Relaxed surfaces of SeCd3S2 (P-3m1)

Miller indices refer to the conventional cell with roughly a = 3.9 Å, c = 9.5 Å. A slab's termination, or an adsorbate's site, needn't be the most stable one. Unless it was free, the lattice is the bulk crystal's, which may come from another functional.

A (01-12) slab (30 Cd, 20 S and 10 Se atoms), relaxed in r2SCAN+rVV10:
60
Lattice="7.7845 0 0 0 11.6762 0 0 0 25.4805" pbc="T T F"
Se 3.767 0.569 6.272
Se 7.737 11.347 6.92
S 3.789 4.375 7.147
Cd 5.906 1.738 7.219
Cd 2.062 2.297 7.153
S 7.654 3.598 7.187
S 7.699 7.439 7.222
S 3.847 8.194 7.209
Cd 5.958 5.65 7.345
Cd 6.023 9.465 7.316
Cd 2.079 6.179 7.362
Cd 2.36 10.248 7.38
Cd 7.747 11.618 9.778
Se 1.928 1.878 9.904
Cd 7.76 3.949 9.865
Cd 3.845 4.011 9.865
Cd 3.876 7.827 9.872
Cd 7.758 7.775 9.948
Se 5.734 1.909 9.956
S 1.887 5.871 10.009
S 5.778 5.887 10.008
S 1.933 9.778 9.978
S 5.815 9.787 10.006
Cd 3.868 11.611 10.216
S 3.858 7.853 12.572
Cd 1.91 1.887 12.731
Se 3.837 3.907 12.714
Se 7.742 3.907 12.714
Cd 1.91 5.927 12.697
Cd 5.809 5.923 12.668
S 7.765 7.833 12.653
Cd 1.879 9.745 12.714
Cd 5.859 9.745 12.714
Cd 5.809 1.891 12.759
S 7.765 11.657 12.774
S 3.858 11.637 12.855
Cd 3.868 7.879 15.211
S 1.887 1.943 15.418
S 5.778 1.927 15.419
S 1.933 9.712 15.449
S 5.815 9.703 15.421
Cd 7.758 0.039 15.479
Se 1.928 5.936 15.524
Se 5.734 5.905 15.471
Cd 3.845 3.803 15.562
Cd 7.76 3.865 15.562
Cd 7.747 7.872 15.65
Cd 3.876 11.663 15.555
Cd 2.36 9.242 18.048
Cd 2.079 1.635 18.065
Cd 5.958 2.164 18.083
Cd 6.023 10.026 18.112
S 7.699 0.375 18.206
S 7.654 4.216 18.24
Cd 5.906 6.076 18.208
S 3.847 11.296 18.219
S 3.789 3.439 18.28
Cd 2.062 5.517 18.275
Se 7.737 8.143 18.508
Se 3.767 7.245 19.155

A (01-11) slab (30 Cd, 20 S and 10 Se atoms), relaxed in r2SCAN+rVV10 with the first 30 atoms held:
60
Lattice="7.7845 0 0 -1.9461 10.1117 0 0 0 30.27" pbc="T T F"
S 1.946 4.908 11.413
S 5.838 4.908 11.413
Cd 0 6.741 11.957
Cd 3.892 6.741 11.957
S 1.946 8.575 12.501
S 5.838 8.575 12.501
Cd 1.946 0.3 13.043
Cd 5.838 0.3 13.043
Se 0 2.247 13.546
Se 3.892 2.247 13.546
Cd 1.946 4.195 14.049
Cd 5.838 4.195 14.049
S 0 6.032 14.591
S 3.892 6.032 14.591
Cd 1.946 7.865 15.135
Cd 5.838 7.865 15.135
S 0 9.698 15.679
S 3.892 9.698 15.679
Cd 0 1.424 16.221
Cd 3.892 1.424 16.221
Se 1.946 3.371 16.724
Se 5.838 3.371 16.724
Cd 0 5.319 17.227
Cd 3.892 5.319 17.227
S 1.946 7.155 17.769
S 5.838 7.155 17.769
Cd 0 8.989 18.313
Cd 3.892 8.989 18.313
S 0 0.71 18.857
S 3.892 0.71 18.857
Se 0.018 0.541 6.81
Cd 1.799 2.166 7.778
Cd 6 2.157 7.767
S 3.903 3.55 8.072
S -0.023 4.163 8.287
Cd 5.855 5.744 8.926
Cd 1.908 5.763 8.921
S 3.906 7.327 9.202
Cd 5.854 9.405 9.236
S 0.034 7.655 9.348
Cd 1.891 9.293 9.991
Se 5.816 0.943 10.263
Se 1.896 1.181 10.357
Cd 3.895 3.063 10.777
Cd -0.004 3.131 10.865
Cd 1.95 2.488 19.405
Cd 5.836 2.555 19.493
Se 0.05 4.437 19.913
Se 3.915 4.676 20.007
Cd 5.893 6.437 20.279
S -0.034 8.075 20.922
Cd 1.931 6.325 21.034
S 3.879 8.403 21.068
Cd -1.908 9.967 21.349
Cd 1.93 9.986 21.344
S 1.97 1.455 21.983
S 5.828 2.069 22.198
Cd 0.147 3.453 22.492
Cd 3.73 3.462 22.503
Se 1.928 5.077 23.46

A (01-13) slab (30 Cd, 20 S and 10 Se atoms), relaxed in r2SCAN+rVV10 with the first 22 atoms held:
60
Lattice="7.7845 0 0 -1.9461 13.8977 0 0 0 25.9413" pbc="T T F"
S 0 8.749 11.013
S 3.892 8.749 11.013
Cd 1.946 6.867 11.371
Cd 5.838 6.867 11.371
Se 0 4.905 11.815
Se 3.892 4.905 11.815
Cd 1.946 2.943 12.258
Cd 5.838 2.943 12.258
S 0 1.062 12.616
S 3.892 1.062 12.616
Cd 0 13.081 12.971
Cd 3.892 13.081 12.971
S 1.946 11.202 13.326
S 5.838 11.202 13.326
Cd 0 9.32 13.684
Cd 3.892 9.32 13.684
Se 1.946 7.358 14.127
Se 5.838 7.358 14.127
Cd 0 5.396 14.57
Cd 3.892 5.396 14.57
S 1.946 3.514 14.928
S 5.838 3.514 14.928
Se 5.864 13.404 6.9
Cd -0.128 11.74 7.714
Cd 4.062 11.76 7.734
S 1.972 10.387 7.94
S 5.867 9.672 7.968
Cd -0.035 8.024 8.485
Cd 3.907 8.112 8.47
S 1.981 6.504 8.613
S 5.856 6.037 8.685
Cd 3.911 4.358 9.148
Cd -0.077 4.333 9.157
Se 1.897 2.61 9.262
Se 5.739 2.247 9.445
Cd 0.005 0.458 9.466
Cd 3.888 0.489 10.063
S 3.996 12.485 10.337
S 0.042 12.672 10.263
Cd 5.836 10.572 10.637
Cd 1.964 10.689 10.678
Cd -0.018 1.575 15.263
Cd 3.895 1.691 15.304
S 3.789 13.677 15.604
S -0.042 13.489 15.678
Cd 5.842 11.775 15.878
Se 3.992 10.017 16.496
Cd 1.941 11.805 16.476
Se 0.049 9.653 16.679
Cd 2.024 7.93 16.785
Cd 5.82 7.905 16.793
S -0.035 5.76 17.328
S 3.875 6.227 17.256
Cd 1.981 4.239 17.456
Cd 5.823 4.151 17.471
S -0.026 1.877 18.001
S 3.864 2.592 17.973
Cd 2.074 0.524 18.227
Cd 5.669 0.503 18.207
Se 1.921 12.758 19.041

A (10-12) slab (30 Cd, 20 S and 10 Se atoms), relaxed in r2SCAN+rVV10 with the first 20 atoms held:
60
Lattice="7.7845 0 0 0 11.6762 0 0 0 27.2694" pbc="T T F"
S 0 2.56 11.753
S 3.892 2.56 11.753
Cd 1.946 8.497 11.823
Cd 5.838 8.497 11.823
Cd 0 -0.001 12.694
Cd 3.892 -0.001 12.694
Se 1.946 5.838 12.694
Se 5.838 5.838 12.694
Cd 1.946 3.178 13.566
Cd 5.838 3.178 13.566
S 0 9.115 13.636
S 3.892 9.115 13.636
S 1.946 0.614 14.505
S 5.838 0.614 14.505
Cd 0 6.551 14.575
Cd 3.892 6.551 14.575
Se 0 3.891 15.447
Se 3.892 3.891 15.447
Cd 1.946 9.729 15.447
Cd 5.838 9.729 15.447
Se 1.946 9.683 6.647
Se 5.838 9.682 6.649
S 1.946 5.306 6.686
S 5.838 5.308 6.713
Cd 0.003 4.008 7.32
Cd 3.889 4.008 7.32
Cd 0 10.951 7.691
Cd 3.892 10.951 7.691
Cd 1.946 7.466 7.975
Cd 5.838 7.475 7.991
S 3.893 1.723 8.293
S 7.784 1.723 8.293
Se 0.007 7.359 9.858
Se 3.885 7.359 9.858
Cd 1.946 1.578 9.964
Cd 5.838 1.573 9.967
Cd 3.91 5.021 10.996
Cd 7.767 5.021 10.996
S 1.946 10.977 11.037
S 5.838 10.966 11.028
Cd 0.06 1.3 16.169
Cd 3.832 1.3 16.169
S 5.838 7.206 16.208
S 1.946 7.287 16.475
S 3.973 10.661 17.163
S 7.704 10.661 17.163
Cd 1.946 4.771 17.36
Cd 5.838 4.942 17.37
Se 1.946 1.625 18.617
Cd 0.101 7.683 18.694
Cd 3.792 7.683 18.694
Cd 1.946 10.696 18.876
S 0.002 5.026 19.018
S 3.89 5.026 19.018
Cd 5.838 10.715 19.026
Cd 4.068 2.694 19.712
Cd 7.609 2.694 19.712
S 5.838 8.423 19.887
S 1.946 8.633 20.117
Se 5.838 1.14 20.653
